Relaxed point defects in InLiO2 (C2/m)

Each is one defect in a periodic cell, named by the atoms that it adds and removes. Nearby atoms may have rearranged, and its site needn't be the most stable one. Unless it was free, the lattice is the bulk crystal's, which may come from another functional.

One O vacancy (In24Li24O47, charge +2), loosely relaxed in r2SCAN:
95
Lattice="2.3661 -4.326 -8.8994 9.0284 -6.4891 0.0127 -9.0284 -6.4891 -0.0127" pbc="T T T"
O -1.135 -10.936 -8.701
O 7.887 -8.522 -8.679
Li -0.883 -12.971 -8.593
O 7.943 -12.979 -8.637
Li 7.811 -10.911 -8.641
Li -1.224 -8.561 -8.609
In 0.994 -15.147 -8.085
In 1.004 -10.801 -8.094
O 1.029 -12.977 -7.961
O 10.066 -10.82 -7.953
O 1.031 -8.642 -7.965
In 0.995 -6.49 -8.045
O 3.271 -6.487 -7.7
O 3.166 -15.165 -7.583
Li 3.138 -12.963 -7.602
Li -5.867 -10.814 -7.6
O 3.171 -10.79 -7.609
Li 3.171 -8.666 -7.606
In 5.306 -10.816 -7.066
In -3.729 -8.644 -7.059
O -3.81 -10.851 -6.854
In 5.235 -6.494 -6.887
O 5.206 -12.979 -6.837
O 5.211 -8.613 -6.842
Li -1.644 -10.837 -6.693
Li 7.372 -8.636 -6.695
Li -1.662 -6.482 -6.664
O -1.74 -12.978 -6.298
O 7.334 -10.803 -6.279
O -1.701 -8.659 -6.3
O 0.475 -10.822 -5.997
O 9.505 -8.645 -5.966
In 0.434 -12.97 -5.859
In 0.434 -8.663 -5.861
O 0.513 -6.49 -5.949
In 0.434 -4.323 -5.862
Li 2.496 -10.812 -5.457
Li -6.511 -8.64 -5.536
O 2.488 -12.978 -5.159
O 2.476 -8.645 -5.129
Li 2.386 -6.503 -5.127
O 2.491 -4.329 -5.143
O 4.741 -10.805 -4.919
O -4.306 -8.655 -4.875
In -4.459 -6.464 -4.78
O 4.704 -6.496 -4.803
In -4.464 -10.814 -4.742
In 4.543 -8.676 -4.72
In -2.177 -8.654 -4.169
In 6.839 -10.809 -4.141
In 6.84 -6.492 -4.096
O -2.367 -10.827 -4.003
O 6.642 -8.645 -3.974
O -2.353 -6.482 -4.017
O -0.107 -13.02 -3.746
O -0.116 -8.664 -3.743
O -0.106 -4.275 -3.733
Li 8.884 -8.653 -3.647
Li -0.126 -10.817 -3.492
Li -0.145 -6.485 -3.496
In 1.958 -12.963 -3.042
In 1.92 -8.673 -3.013
In 1.945 -4.321 -3.03
O 1.86 -10.829 -2.889
O -7.057 -8.644 -2.878
O 1.873 -6.483 -2.934
Li -4.966 -8.638 -2.745
O 4.044 -8.667 -2.598
O -4.949 -6.523 -2.649
O 4.067 -4.276 -2.603
Li 4.007 -6.544 -2.262
Li 3.999 -10.767 -2.23
O -2.822 -8.648 -2.089
O -2.862 -4.329 -2.066
O 6.164 -6.485 -2.014
In -2.941 -6.497 -1.857
In -2.942 -10.795 -1.845
In 6.054 -8.659 -1.81
Li -0.743 -8.651 -1.366
O -0.805 -10.884 -1.279
Li 8.102 -6.474 -1.266
O -0.797 -6.422 -1.296
Li -0.917 -4.34 -1.328
O -0.856 -2.159 -1.271
O 1.276 -8.651 -0.938
O -7.474 -6.545 -0.894
O 1.541 -4.271 -0.884
In 1.2 -2.159 -0.897
In 1.343 -10.821 -0.794
In 1.348 -6.488 -0.815
Li -5.437 -6.212 -0.325
Li 3.592 -4.601 -0.345
Li 3.558 -8.656 -0.211
O 3.448 -6.538 -0.23
O -5.583 -4.278 -0.223

One O vacancy (In24Li24O47), loosely relaxed in r2SCAN:
95
Lattice="2.3661 -4.326 -8.8994 9.0284 -6.4891 0.0127 -9.0284 -6.4891 -0.0127" pbc="T T T"
O 7.945 -12.976 -8.669
O -1.118 -10.889 -8.674
O 7.905 -8.574 -8.678
Li -0.951 -12.98 -8.611
Li 7.831 -10.879 -8.589
Li -1.197 -8.591 -8.633
In 0.995 -15.146 -8.1
In 1 -10.811 -8.077
In 0.991 -6.487 -8.085
O 1.019 -12.978 -7.96
O 9.999 -10.803 -7.961
O 0.975 -8.663 -7.965
O 3.154 -15.121 -7.585
Li 3.118 -12.974 -7.574
Li -5.884 -10.84 -7.58
O 3.155 -10.834 -7.589
Li 3.139 -8.633 -7.522
O 3.032 -6.483 -7.501
In 5.381 -6.495 -7.269
In -3.74 -8.635 -7.051
In 5.29 -10.833 -7.045
O -3.82 -10.768 -6.855
O 5.196 -12.983 -6.809
O 5.213 -8.697 -6.841
Li -1.658 -10.845 -6.685
Li 7.377 -8.628 -6.675
Li -1.628 -6.487 -6.64
O -1.662 -12.977 -6.287
O 7.324 -10.826 -6.27
O -1.713 -8.643 -6.276
O 0.485 -10.816 -5.967
O 9.519 -8.653 -5.987
O 0.425 -6.487 -5.951
In 0.419 -8.65 -5.859
In 0.423 -4.32 -5.856
In 0.441 -12.986 -5.841
Li -6.533 -8.662 -5.492
Li 2.528 -6.494 -5.528
Li 2.482 -10.802 -5.391
O 2.48 -8.663 -5.163
O 2.473 -4.299 -5.15
O 2.477 -12.988 -5.128
O 4.775 -6.493 -5.015
O 4.726 -10.809 -4.872
In -4.468 -10.857 -4.798
O -4.328 -8.651 -4.834
In 4.57 -8.625 -4.773
In -4.478 -6.47 -4.745
In 6.828 -6.495 -4.168
In 6.835 -10.811 -4.132
In -2.198 -8.656 -4.149
O -2.368 -10.818 -4.007
O 6.665 -8.655 -3.982
O -2.376 -6.487 -3.996
O -0.12 -12.991 -3.716
O -0.124 -8.659 -3.735
O -0.117 -4.312 -3.729
Li -0.103 -6.486 -3.552
Li -0.13 -10.819 -3.486
Li 8.886 -8.655 -3.34
In 1.929 -12.985 -3.004
In 1.94 -8.647 -3.043
In 1.936 -4.327 -3.024
O 1.886 -10.814 -2.911
O -7.081 -8.655 -2.853
O 1.876 -6.491 -2.905
Li -4.986 -8.665 -2.691
O 4.067 -8.634 -2.631
O -4.971 -6.504 -2.606
O 4.064 -4.336 -2.64
Li 4.002 -10.767 -2.247
Li 3.995 -6.528 -2.211
O -2.874 -8.655 -2.074
O 6.172 -6.49 -2.074
O -2.854 -4.322 -2.057
In -2.952 -10.821 -1.849
In 6.107 -8.644 -1.833
In -2.945 -6.491 -1.831
Li -0.743 -8.646 -1.362
O -0.813 -10.814 -1.302
O -0.819 -6.491 -1.284
Li 8.272 -6.506 -1.315
Li -0.756 -4.313 -1.309
O -0.752 -2.167 -1.296
O 1.308 -8.651 -0.952
O -7.68 -6.466 -0.916
O 1.359 -4.347 -0.919
In 1.344 -10.796 -0.801
In 1.336 -6.501 -0.803
In 1.463 -2.168 -0.696
Li -5.446 -6.266 -0.255
Li 3.59 -8.652 -0.246
O 3.448 -6.527 -0.216
Li 3.571 -4.55 -0.231
O -5.58 -4.287 -0.229

One O vacancy (In24Li24O47, charge +1, atomic moments summing to 0.6 μB), relaxed in r2SCAN:
95
Lattice="2.3661 -4.326 -8.8994 9.0284 -6.4891 0.0127 -9.0284 -6.4891 -0.0127" pbc="T T T"
O 7.94 -12.978 -8.656
O -1.127 -10.908 -8.684
O 7.895 -8.553 -8.679
Li -0.928 -12.976 -8.571
Li 7.822 -10.889 -8.612
Li -1.21 -8.582 -8.629
In 0.991 -15.147 -8.097
In 0.999 -10.809 -8.083
In 0.984 -6.488 -8.071
O 1.019 -12.978 -7.958
O 10.031 -10.812 -7.956
O 1.007 -8.654 -7.962
O 3.158 -15.147 -7.584
Li 3.119 -12.971 -7.582
Li -5.889 -10.791 -7.589
O 3.16 -10.811 -7.594
O 3.127 -6.485 -7.569
Li 3.137 -8.685 -7.54
In -3.733 -8.638 -7.056
In 5.313 -6.493 -7.104
In 5.299 -10.829 -7.049
O -3.818 -10.802 -6.86
O 5.199 -12.983 -6.823
O 5.212 -8.662 -6.847
Li -1.641 -10.831 -6.679
Li 7.39 -8.642 -6.67
Li -1.643 -6.486 -6.651
O -1.69 -12.978 -6.292
O 7.332 -10.815 -6.272
O -1.704 -8.651 -6.29
O 0.477 -10.821 -5.977
O 9.509 -8.651 -5.984
O 0.477 -6.487 -5.956
In 0.428 -8.656 -5.859
In 0.43 -4.318 -5.855
In 0.437 -12.984 -5.842
Li -6.521 -8.652 -5.527
Li 2.485 -10.811 -5.406
Li 2.493 -6.496 -5.433
O 2.482 -8.655 -5.155
O 2.481 -12.992 -5.137
O 2.482 -4.307 -5.149
O 4.734 -10.808 -4.893
O -4.314 -8.654 -4.856
O 4.746 -6.497 -4.942
In -4.465 -10.839 -4.779
In 4.561 -8.649 -4.752
In -4.468 -6.47 -4.758
In -2.186 -8.654 -4.161
In 6.836 -10.812 -4.134
In 6.833 -6.491 -4.141
O -2.366 -10.822 -4.009
O 6.658 -8.651 -3.978
O -2.366 -6.484 -4.007
O -0.114 -13.009 -3.72
O -0.118 -8.656 -3.739
O -0.112 -4.296 -3.726
Li -0.125 -10.816 -3.489
Li -0.104 -6.485 -3.531
Li 8.86 -8.655 -3.439
In 1.942 -12.982 -3.012
In 1.934 -8.652 -3.033
In 1.944 -4.325 -3.025
O 1.875 -10.821 -2.905
O 1.875 -6.485 -2.907
O -7.067 -8.652 -2.834
Li -4.964 -8.656 -2.704
O 4.057 -8.648 -2.62
O -4.961 -6.511 -2.623
O 4.068 -4.313 -2.632
Li 3.998 -10.777 -2.235
Li 3.996 -6.526 -2.225
O -2.849 -8.652 -2.086
O 6.168 -6.488 -2.052
O -2.859 -4.326 -2.058
In -2.951 -10.808 -1.849
In 6.079 -8.651 -1.825
In -2.942 -6.496 -1.842
Li -0.748 -8.645 -1.374
O -0.809 -10.848 -1.295
O -0.81 -6.455 -1.285
Li 8.204 -6.476 -1.314
Li -0.822 -4.344 -1.319
O -0.8 -2.166 -1.292
O 1.298 -8.653 -0.945
O -7.603 -6.502 -0.899
O 1.438 -4.314 -0.896
In 1.342 -10.805 -0.801
In 1.341 -6.497 -0.805
In 1.311 -2.167 -0.771
Li -5.434 -6.239 -0.273
Li 3.575 -8.653 -0.233
O 3.449 -6.526 -0.218
Li 3.582 -4.574 -0.25
O -5.582 -4.291 -0.229
